Relaxed point defects in SnNb8O21 (P2/c)

Each is one defect in a periodic cell, named by the atoms that it adds and removes. Nearby atoms may have rearranged, and its site needn't be the most stable one. Unless it was free, the lattice is the bulk crystal's, which may come from another functional.

Nb in place of one O atom (Nb65O167Sn8, charge +5), loosely relaxed in r2SCAN:
240
Lattice="-0.3398 0 11.1555 -0.1699 -9.7872 5.5777 27.1644 0 -0.1131" pbc="T T T"
O 14.795 -0.384 0.428
Nb 16.436 -1.187 0.953
O 4.727 -0.196 1.278
O 22.255 -0.295 1.46
Nb 10.677 -1.194 1.719
O 3.613 -2.783 1.756
O 8.725 -2.107 1.826
O 25.799 -2.126 2.083
O 12.3 -0.38 2.22
O 20.879 -2.89 2.284
O 15.916 -2.217 2.41
O 24.551 -4.506 2.679
Nb 22.562 -3.606 2.755
Nb 4.476 -1.286 2.765
O 2.397 -0.454 2.882
O 11.076 -2.688 3.038
O 19.545 -5.17 3.085
O 19.541 -0.275 3.09
O 14.708 -4.522 3.215
O 6.139 -2.01 3.157
O 1.222 -2.773 3.414
Nb 25.287 -6.08 3.531
O 9.751 -5.246 3.549
O 9.741 -0.353 3.548
O 18.271 -2.797 3.618
Nb 25.28 -1.168 3.565
Nb 7.917 -6.143 3.717
Nb 16.347 -3.713 3.741
O 23.413 -2.082 3.697
Nb 7.9 -1.25 3.715
O 4.72 -4.648 3.966
Sn 13.484 -6.046 4.127
Sn 13.479 -1.153 4.127
O -0.118 -0.475 4.158
Nb 1.768 -5.878 4.289
O -0.087 -5.538 4.341
O 22.175 -4.586 4.276
O 3.515 -6.964 4.532
Nb 19.045 -6.155 4.528
Nb 10.591 -3.707 4.52
Nb 19.058 -1.267 4.533
O 8.644 -7.694 4.622
O 8.635 -2.798 4.619
O 3.502 -2.109 4.574
O 17.175 -5.246 4.687
Nb 1.552 -1.189 4.739
O 17.174 -0.355 4.688
O 25.534 -7.698 4.766
O 25.702 -2.772 4.87
O 12.213 -4.524 5.008
O 20.789 -6.89 5.068
O 7.37 -5.177 5.149
O 20.798 -2.003 5.067
O 7.368 -0.277 5.149
O 15.835 -7.583 5.197
O 15.83 -2.688 5.2
O 24.459 -0.382 5.44
Nb 4.388 -8.479 5.493
Nb 22.455 -6.125 5.509
O 24.482 -5.28 5.47
Nb 4.372 -3.645 5.468
Nb 22.469 -1.253 5.54
O 2.328 -9.334 5.589
O 2.347 -4.608 5.611
O 10.992 -7.107 5.828
O 10.994 -2.212 5.827
O 19.458 -9.525 5.876
O 19.459 -4.628 5.874
O 6.034 -2.917 5.932
O 6.047 -7.775 5.959
O 14.624 -5.281 6.007
O 14.624 -0.385 6.006
O 1.021 -2.23 6.172
O 9.655 -9.445 6.342
Nb 25.075 -8.597 6.262
O 9.651 -4.551 6.338
Nb 25.136 -3.675 6.323
O 23.277 -7.754 6.398
O 18.189 -7.004 6.405
O 18.187 -2.11 6.404
Nb 7.805 -8.542 6.503
Nb 16.265 -6.085 6.53
Nb 7.791 -3.641 6.499
O 23.338 -2.822 6.475
Nb 16.268 -1.183 6.528
O -0.013 -8.394 6.817
O 4.647 -5.149 6.799
O 4.653 -0.293 6.817
Sn 13.401 -8.646 6.925
Sn 13.401 -3.754 6.925
O -0.177 -4.628 7.003
O 22.086 -0.29 7.04
O 22.108 -5.186 7.053
Nb 18.969 -8.539 7.319
O 3.339 -7.591 7.28
Nb 10.498 -6.08 7.302
Nb 18.966 -3.646 7.319
Nb 10.5 -1.183 7.301
O 8.547 -6.999 7.409
O 3.424 -2.813 7.358
O 8.551 -2.107 7.405
O 17.09 -9.444 7.475
Nb 1.772 -8.731 7.458
O 17.089 -4.553 7.477
Nb 1.619 -3.595 7.48
O 25.309 -7.094 7.691
O 25.69 -2.221 7.681
Nb -0.023 -6.388 7.846
O 12.122 -5.269 7.801
O 12.127 -0.377 7.8
O 7.272 -9.519 7.937
O 20.713 -7.802 7.86
O 7.271 -4.626 7.934
O 20.706 -2.905 7.856
O 15.744 -7.114 7.987
O 15.747 -2.219 7.984
O 24.383 -9.439 8.209
Nb 22.381 -8.539 8.332
Nb 4.282 -6.066 8.342
O 2.101 -5.333 8.304
O 24.365 -4.506 8.272
Nb 4.306 -1.252 8.347
Nb 22.359 -3.661 8.363
O 2.283 -0.376 8.41
O 10.9 -7.581 8.615
O 10.905 -2.689 8.611
O 5.914 -6.875 8.745
O 19.375 -5.174 8.663
O 19.372 -0.278 8.666
O 14.536 -9.416 8.793
O 14.534 -4.522 8.793
O 5.96 -2.013 8.753
O 1.13 -7.652 8.996
O 1.07 -2.75 9.002
O 9.558 -5.249 9.129
Nb 25.101 -1.243 9.104
O 9.575 -0.354 9.131
O 18.095 -7.691 9.191
O 18.099 -2.799 9.194
Nb 16.177 -8.611 9.321
O 23.159 -6.992 9.321
Nb 7.7 -6.15 9.283
Nb 24.95 -5.995 9.317
Nb 16.173 -3.711 9.315
O 23.234 -2.106 9.264
Nb 7.722 -1.253 9.291
O 4.521 -9.521 9.605
O 4.456 -4.557 9.556
Sn 13.309 -6.048 9.707
O -0.225 -5.51 9.739
Sn 13.309 -1.153 9.708
O 26.84 -0.464 9.68
O 21.987 -9.52 9.825
O 21.98 -4.638 9.859
Nb 10.413 -8.604 10.091
Nb 18.863 -6.152 10.105
Nb 10.414 -3.716 10.083
Nb 18.878 -1.265 10.107
O 8.453 -7.69 10.193
O 3.353 -6.96 10.162
O 8.469 -2.797 10.196
O 3.347 -2.034 10.159
Nb 1.4 -1.097 10.162
O 16.998 -5.246 10.266
O 17.004 -0.354 10.265
O 25.522 -7.657 10.448
Nb 1.551 -6.083 10.422
O 25.522 -2.775 10.454
O 12.038 -9.418 10.583
O 12.038 -4.527 10.585
O 20.617 -2.016 10.643
O 20.576 -6.914 10.685
O 7.185 -5.166 10.719
O 7.195 -0.275 10.726
O 15.661 -7.582 10.778
O 15.659 -2.687 10.776
O 24.324 -0.441 11.049
Nb 4.174 -8.548 11.131
O 24.24 -5.261 11.092
Nb 4.182 -3.54 11.124
Nb 22.288 -1.291 11.123
O 2.168 -9.449 11.228
Nb 22.243 -6.192 11.184
O 2.186 -4.458 11.199
O 10.826 -7.106 11.398
O 10.825 -2.217 11.399
O 19.283 -9.526 11.455
O 5.848 -7.811 11.548
O 19.281 -4.622 11.451
O 5.877 -2.877 11.526
O 14.451 -5.281 11.583
O 0.93 -1.972 11.777
O 9.482 -9.443 11.916
Nb 25.045 -8.613 11.921
O 0.965 -7.016 11.858
O 9.483 -4.552 11.917
O 18.011 -7.004 11.989
Nb 25.048 -3.665 11.968
O 18.016 -2.108 11.984
Nb 7.621 -8.532 12.079
O 23.145 -7.718 12.072
Nb 16.094 -6.08 12.112
Nb 7.634 -3.647 12.078
O 23.14 -2.819 12.074
O 4.512 -5.16 12.328
Sn 13.23 -8.647 12.5
O -0.369 -4.411 12.541
Sn 13.23 -3.753 12.496
O -0.378 -9.319 12.58
O 21.889 -5.178 12.663
Nb 18.808 -8.534 12.899
O 3.265 -7.695 12.936
Nb 10.339 -6.083 12.873
Nb 18.802 -3.641 12.899
Nb 1.259 -3.479 12.936
O 8.393 -7 12.977
O 16.922 -9.445 13.055
Nb 1.308 -8.605 13.09
O 16.919 -4.55 13.054
O 25.43 -7.034 13.222
O 20.553 -7.816 13.444
O 11.964 -5.273 13.376
O 7.117 -9.525 13.513
O 7.113 -4.623 13.516
O 15.572 -7.112 13.567
O 24.203 -9.467 13.8
Nb 4.205 -6.19 13.811
O 2.099 -5.201 13.845
Nb 22.242 -8.525 13.921
O 10.741 -7.581 14.191
O 5.839 -6.926 14.291
O 14.367 -9.417 14.37
O 0.906 -7.683 14.639
O 17.932 -7.692 14.77
O 23.04 -6.937 14.815
Nb 16.008 -8.612 14.893
O 4.431 -9.493 15.166
O 21.876 -9.526 15.418
Nb 10.251 -8.604 15.668
O 11.874 -9.418 16.165

Nb in place of one O atom (Nb65O167Sn8, charge +7), loosely relaxed in r2SCAN:
240
Lattice="-0.3398 0 11.1555 -0.1699 -9.7872 5.5777 27.1644 0 -0.1131" pbc="T T T"
O 14.822 -0.398 0.371
Nb 16.484 -1.187 0.96
O 22.202 -0.291 1.52
Nb 10.74 -1.146 1.695
O 3.612 -2.791 1.843
O 8.676 -2.075 1.757
O 12.33 -0.336 2.098
O 25.738 -2.179 2.159
O 20.866 -2.895 2.286
O 15.904 -2.219 2.387
O 24.49 -4.549 2.723
Nb 22.535 -3.656 2.817
O 2.383 -0.403 2.95
O 11.03 -2.666 2.959
O 6.046 -1.619 3.016
O 19.534 -5.167 3.069
Nb 4.149 -1.422 3.084
O 19.53 -0.275 3.068
O 14.732 -4.506 3.159
O 9.744 -5.216 3.422
O 1.241 -2.727 3.438
Nb 7.822 -6.008 3.495
O 9.763 -0.356 3.463
Nb 25.232 -6.11 3.604
O 18.258 -2.792 3.594
Nb 8.025 -1.315 3.55
Nb 25.19 -1.224 3.597
Nb 16.391 -3.707 3.752
O 23.356 -2.105 3.75
O 4.728 -4.575 4.035
Sn 13.621 -6.068 4.117
Sn 13.587 -1.156 4.144
O 27.014 -5.434 4.246
O 26.937 -0.437 4.185
O 22.108 -4.622 4.309
O 8.644 -7.643 4.406
Nb 19.077 -6.159 4.524
Nb 10.647 -3.729 4.479
Nb 19.079 -1.265 4.526
O 3.602 -7.019 4.615
O 8.547 -2.768 4.596
Nb 1.541 -6.107 4.714
O 17.172 -5.247 4.671
O 3.526 -2.132 4.721
O 17.171 -0.351 4.674
Nb 1.415 -1.156 4.753
O 12.244 -4.531 4.87
O 25.659 -2.75 4.949
O 25.667 -7.655 4.951
O 20.772 -6.914 5.076
O 7.38 -5.183 5.054
O 20.768 -2.024 5.085
O 15.808 -7.581 5.175
O 15.81 -2.681 5.178
Nb 4.262 -8.603 5.414
O 24.392 -5.275 5.503
O 24.379 -0.382 5.506
Nb 22.438 -6.138 5.611
Nb 22.446 -1.276 5.634
O 2.452 -9.471 5.716
O 10.997 -7.103 5.682
O 2.333 -4.552 5.69
Nb 4.321 -3.852 5.689
O 10.968 -2.214 5.731
O 19.448 -9.529 5.858
O 14.646 -5.284 5.949
O 19.446 -4.634 5.86
O 5.992 -2.987 5.982
O 14.635 -0.389 5.958
Nb 7.982 -8.355 6.072
O 9.694 -9.403 6.191
O 9.655 -4.557 6.236
O 6.002 -7.98 6.308
O 1.458 -7.151 6.306
O 1.084 -2.186 6.262
Nb 25.062 -8.584 6.382
O 18.169 -7.01 6.379
Nb 7.77 -3.677 6.444
Nb 25.133 -3.718 6.392
O 18.17 -2.113 6.384
O 23.265 -7.708 6.536
Nb 16.307 -6.076 6.537
O 23.288 -2.826 6.54
Nb 16.302 -1.18 6.538
O 4.586 -5.431 6.846
O 4.628 -0.301 6.842
Sn 13.548 -8.61 6.91
Sn 13.521 -3.726 6.927
O 26.826 -9.402 6.969
O 26.887 -4.492 6.964
O 22.029 -5.184 7.102
O 22.028 -0.299 7.113
Nb 10.582 -6.089 7.186
Nb 10.518 -1.17 7.227
O 4.427 -9.569 7.291
Nb 18.998 -8.534 7.312
O 8.515 -6.961 7.279
Nb 19.007 -3.634 7.314
O 8.532 -2.16 7.34
O 3.452 -2.899 7.412
O 17.089 -9.442 7.461
Nb 1.298 -8.714 7.487
O 17.091 -4.549 7.46
Nb 1.369 -3.716 7.455
O 12.104 -0.328 7.649
O 7.493 -9.526 7.679
O 25.588 -7.088 7.737
O 12.169 -5.271 7.66
O 25.576 -2.19 7.746
O 20.69 -7.786 7.871
O 7.149 -4.687 7.852
O 20.706 -2.899 7.868
O 15.729 -7.113 7.963
O 15.733 -2.217 7.966
O 24.287 -9.443 8.295
O 24.312 -4.557 8.293
Nb 4.195 -1.353 8.295
Nb 5.882 -8.869 8.393
Nb 22.359 -8.547 8.43
Nb 22.385 -3.646 8.423
O 10.863 -7.567 8.498
O 2.31 -5.247 8.479
O 10.919 -2.663 8.516
O 2.305 -0.37 8.478
O 19.362 -5.166 8.646
O 19.365 -0.272 8.644
O 14.561 -9.407 8.741
Nb 4.186 -5.747 8.671
O 14.56 -4.512 8.74
O 5.938 -1.985 8.72
O 5.878 -6.999 8.83
O 1.121 -7.643 8.971
O 9.6 -5.181 9.034
O 1.078 -2.755 9.017
O 9.58 -0.321 8.994
Nb 7.676 -1.23 9.139
O 18.087 -7.685 9.171
Nb 25.077 -6.112 9.181
Nb 7.865 -6.011 9.194
O 18.091 -2.793 9.169
Nb 25.081 -1.207 9.187
Nb 16.216 -8.604 9.328
O 23.203 -7 9.328
Nb 16.222 -3.717 9.324
O 23.212 -2.1 9.332
O 4.769 -4.345 9.631
O 4.508 -9.458 9.738
Sn 13.403 -6.043 9.705
O 26.838 -5.389 9.738
Sn 13.464 -1.179 9.69
O 26.854 -0.477 9.741
O 21.929 -9.524 9.904
O 21.952 -4.629 9.895
Nb 10.467 -8.55 10.05
O 8.45 -7.621 10.06
O 3.414 -6.954 10.108
Nb 18.914 -6.162 10.099
Nb 10.495 -3.618 10.06
O 8.439 -2.75 10.122
Nb 18.911 -1.263 10.097
O 7.021 -9.706 10.155
O 17.007 -5.248 10.25
O 3.377 -2.068 10.208
O 17.005 -0.352 10.246
Nb 1.338 -6.102 10.324
Nb 1.349 -1.238 10.274
O 12.057 -9.395 10.454
O 25.485 -7.643 10.527
O 12.068 -4.493 10.461
O 25.501 -2.747 10.53
O 7.168 -5.142 10.644
O 7.188 -0.195 10.564
O 20.61 -6.916 10.655
O 20.605 -2.022 10.651
O 15.641 -7.577 10.758
O 15.647 -2.686 10.752
O 24.23 -5.274 11.074
O 24.224 -0.385 11.074
Nb 22.29 -6.174 11.193
Nb 22.278 -1.268 11.194
O 2.139 -9.455 11.271
O 10.789 -7.086 11.32
O 2.201 -4.565 11.259
Nb 4.103 -3.477 11.303
O 10.846 -2.148 11.322
O 19.278 -9.524 11.436
Nb 4.042 -8.447 11.369
O 19.281 -4.635 11.436
O 14.475 -5.276 11.532
O 5.777 -7.798 11.567
O 5.833 -2.823 11.582
O 9.401 -9.493 11.718
O 0.972 -7.116 11.804
O 9.485 -4.499 11.819
O 0.996 -2.206 11.807
Nb 7.627 -8.491 11.913
Nb 7.635 -3.598 11.896
Nb 24.968 -8.617 11.968
O 18.004 -7.006 11.959
Nb 24.953 -3.711 11.964
O 18.004 -2.116 11.956
O 23.119 -7.719 12.12
Nb 16.132 -6.078 12.111
O 23.113 -2.824 12.118
O 4.494 -5.168 12.386
Sn 13.331 -8.61 12.49
Sn 13.367 -3.708 12.5
O 26.712 -9.372 12.554
O 26.701 -4.48 12.565
O 21.872 -5.193 12.676
O 8.32 -6.988 12.849
Nb 10.374 -6.015 12.833
Nb 18.834 -8.528 12.89
Nb 18.825 -3.644 12.888
O 16.923 -9.439 13.035
O 3.227 -7.68 13.011
O 16.922 -4.548 13.036
Nb 1.214 -8.668 13.119
Nb 1.193 -3.766 13.091
O 11.984 -5.229 13.234
O 7.125 -9.585 13.283
O 25.406 -7.076 13.317
O 20.534 -7.788 13.445
O 7.08 -4.54 13.405
O 15.563 -7.104 13.547
O 24.146 -9.445 13.874
Nb 4.057 -6.081 13.918
Nb 22.209 -8.543 13.989
O 10.759 -7.551 14.06
O 2.089 -5.276 14.085
O 14.396 -9.406 14.301
O 5.748 -6.864 14.353
O 0.894 -7.655 14.632
O 17.919 -7.686 14.747
Nb 16.049 -8.605 14.899
O 23.043 -6.994 14.909
O 4.509 -9.55 15.192
O 21.78 -9.517 15.471
Nb 10.371 -8.635 15.528
O 11.963 -9.411 16.004

Nb in place of one O atom (Nb65O167Sn8, charge -1), loosely relaxed in r2SCAN:
240
Lattice="-0.3398 0 11.1555 -0.1699 -9.7872 5.5777 27.1644 0 -0.1131" pbc="T T T"
O 14.789 -0.368 0.436
Nb 16.441 -1.158 0.943
O 4.824 -0.311 1.229
O 22.235 -0.236 1.452
Nb 10.646 -1.188 1.728
O 3.617 -2.854 1.774
O 8.727 -2.122 1.851
O 25.747 -2.125 2.087
O 12.298 -0.385 2.232
O 20.875 -2.872 2.251
O 15.915 -2.198 2.393
O 24.52 -4.476 2.657
Nb 4.398 -1.319 2.696
Nb 22.602 -3.578 2.775
O 2.532 -0.431 2.873
O 19.521 -5.137 3.082
O 11.089 -2.69 3.062
O 19.522 -0.24 3.082
O 14.697 -4.505 3.225
O 6.132 -2.028 3.208
O 1.25 -2.736 3.366
Nb 25.323 -6.034 3.559
O 9.753 -5.255 3.565
O 18.266 -2.77 3.605
Nb 25.314 -1.115 3.552
O 9.755 -0.361 3.564
Nb 7.797 -6.188 3.698
Nb 16.345 -3.701 3.729
O 23.372 -2.024 3.678
Nb 7.829 -1.288 3.707
O 4.791 -4.625 4.009
Sn 13.456 -6.031 4.117
Sn 13.458 -1.136 4.119
O 27.028 -0.431 4.067
O 22.135 -4.562 4.236
O -0.102 -5.449 4.316
Nb 19.083 -6.144 4.54
Nb 10.557 -3.738 4.503
Nb 19.064 -1.242 4.537
O 8.636 -7.703 4.641
O 3.489 -6.99 4.648
O 8.658 -2.804 4.642
O 3.544 -2.111 4.584
O 17.16 -5.219 4.683
Nb 1.588 -1.162 4.683
O 17.155 -0.325 4.682
O 25.615 -7.631 4.802
Nb 1.573 -6.168 4.925
O 25.645 -2.651 4.852
O 20.795 -6.851 5.033
O 12.215 -4.521 5.023
O 20.779 -1.947 5.043
O 15.833 -7.559 5.182
O 7.4 -5.178 5.168
O 15.829 -2.663 5.181
O 7.4 -0.283 5.166
O 24.397 -5.209 5.416
O 24.418 -0.304 5.425
Nb 4.306 -8.573 5.478
O 2.449 -4.518 5.532
Nb 4.364 -3.629 5.478
Nb 22.48 -1.176 5.538
O 2.355 -9.456 5.583
Nb 22.509 -6.106 5.563
O 19.434 -9.499 5.871
O 10.999 -7.122 5.854
O 19.434 -4.606 5.871
O 11.005 -2.23 5.854
O 6.022 -7.832 6.004
O 14.617 -5.264 6.012
O 6.082 -2.9 5.983
O 14.614 -0.37 6.013
O 1.106 -2.195 6.104
Nb 25.251 -8.538 6.345
Nb 25.103 -3.59 6.317
O 9.665 -9.457 6.355
O 18.185 -6.977 6.394
O 9.678 -4.564 6.356
O 18.176 -2.085 6.392
Nb 7.74 -8.536 6.495
O 23.302 -7.658 6.46
Nb 16.267 -6.057 6.516
Nb 7.77 -3.655 6.501
O 23.214 -2.747 6.47
Nb 16.265 -1.16 6.525
O 26.924 -9.444 6.816
O 4.712 -5.209 6.785
O 26.751 -4.402 6.804
O 4.705 -0.328 6.819
Sn 13.36 -8.649 6.906
Sn 13.36 -3.756 6.91
O 22.047 -5.129 7.032
O 22.052 -0.213 7.021
Nb 1.507 -8.825 7.314
Nb 19 -8.499 7.33
O 3.415 -7.734 7.321
Nb 10.482 -6.092 7.308
Nb 1.538 -3.789 7.292
Nb 18.98 -3.611 7.329
Nb 10.481 -1.195 7.301
O 8.563 -7.017 7.428
O 3.477 -2.854 7.357
O 8.573 -2.126 7.438
O 17.075 -9.421 7.471
O 17.069 -4.53 7.472
O 25.597 -7.016 7.608
Nb 0.431 -6.185 7.672
O 25.531 -2.106 7.667
O 20.705 -7.755 7.818
O 12.133 -5.285 7.811
O 20.671 -2.861 7.847
O 12.132 -0.391 7.815
O 7.308 -9.547 7.952
O 15.742 -7.091 7.97
O 7.305 -4.649 7.959
O 15.74 -2.2 7.973
O 24.347 -9.357 8.213
Nb 4.275 -6.235 8.227
O 24.297 -4.475 8.236
Nb 22.433 -8.457 8.333
Nb 4.221 -1.325 8.281
O 2.342 -5.425 8.363
Nb 22.385 -3.579 8.37
O 2.309 -0.399 8.391
O 10.917 -7.586 8.647
O 10.922 -2.695 8.646
O 19.346 -5.143 8.66
O 19.351 -0.242 8.663
O 14.526 -9.397 8.804
O 5.985 -6.95 8.784
O 14.526 -4.504 8.807
O 5.96 -2.022 8.791
O 1.12 -7.768 8.926
O 1.086 -2.841 8.92
O 9.586 -5.257 9.143
O 9.586 -0.364 9.145
O 18.097 -7.665 9.184
Nb 25.102 -5.952 9.216
O 18.094 -2.772 9.189
Nb 25.134 -1.119 9.152
Nb 16.173 -8.591 9.305
O 23.202 -6.929 9.254
Nb 7.668 -6.179 9.286
Nb 16.174 -3.7 9.312
O 23.208 -2.047 9.262
Nb 7.657 -1.284 9.282
O 4.632 -9.55 9.608
O 4.562 -4.673 9.562
Sn 13.289 -6.03 9.702
O -0.214 -5.397 9.706
Sn 13.282 -1.137 9.698
O -0.28 -0.482 9.729
O 21.96 -9.444 9.802
O 21.948 -4.575 9.831
Nb 10.387 -8.627 10.096
Nb 18.903 -6.142 10.119
Nb 10.384 -3.729 10.094
O 3.382 -2.121 10.143
Nb 1.39 -1.386 10.136
Nb 18.922 -1.255 10.12
O 8.48 -7.701 10.229
O 3.414 -7.038 10.178
O 8.473 -2.809 10.224
Nb 1.544 -6.204 10.295
O 16.988 -5.221 10.262
O 16.992 -0.329 10.262
O 25.503 -7.572 10.443
O 25.502 -2.692 10.458
O 12.042 -9.416 10.605
O 20.613 -6.861 10.628
O 12.037 -4.523 10.606
O 20.636 -1.95 10.616
O 7.218 -5.184 10.743
O 7.22 -0.287 10.746
O 15.66 -7.556 10.76
O 15.659 -2.664 10.764
O 24.237 -5.202 11.016
Nb 4.134 -3.702 11.047
O 24.246 -0.328 11.004
Nb 4.156 -8.618 11.09
Nb 22.324 -6.125 11.149
Nb 22.362 -1.216 11.147
O 2.231 -9.456 11.226
O 2.243 -4.58 11.184
O 10.824 -7.124 11.438
O 19.265 -4.605 11.449
O 10.826 -2.228 11.433
O 19.26 -9.497 11.451
O 5.864 -7.83 11.599
O 14.446 -5.265 11.592
O 5.853 -2.953 11.568
O 1.009 -2.212 11.723
O 0.981 -7.115 11.797
O 9.504 -9.462 11.933
Nb 25.077 -8.561 11.924
O 9.492 -4.567 11.931
Nb 25.079 -3.661 11.944
O 23.139 -7.653 12.049
O 18.011 -6.978 11.975
O 18.018 -2.083 11.972
Nb 7.573 -8.535 12.074
Nb 16.099 -6.055 12.104
Nb 7.568 -3.641 12.072
O 23.13 -2.772 12.054
O 4.514 -5.234 12.379
O 26.762 -4.434 12.449
O 26.764 -9.292 12.468
Sn 13.191 -8.65 12.495
Sn 13.191 -3.756 12.489
O 21.893 -5.138 12.615
Nb 18.832 -8.499 12.914
Nb 10.301 -6.082 12.887
Nb 18.831 -3.607 12.911
O 3.252 -7.741 12.993
O 8.384 -7.013 13.017
O 16.904 -4.529 13.05
O 16.902 -9.424 13.051
Nb 1.347 -3.748 13.071
Nb 1.321 -8.577 13.157
O 25.419 -6.996 13.227
O 20.534 -7.759 13.408
O 11.955 -5.28 13.391
O 7.141 -9.546 13.534
O 7.134 -4.652 13.53
O 15.571 -7.095 13.551
O 24.169 -9.366 13.797
Nb 22.262 -8.467 13.934
Nb 4.008 -6.161 13.866
O 2.146 -5.273 13.959
O 10.744 -7.586 14.222
O 14.358 -9.401 14.383
O 5.75 -6.9 14.396
O 0.882 -7.685 14.696
O 17.927 -7.665 14.763
O 23.047 -6.913 14.823
Nb 16.009 -8.602 14.886
O 4.412 -9.533 15.157
O 21.806 -9.457 15.391
Nb 10.208 -8.625 15.667
O 11.866 -9.414 16.181
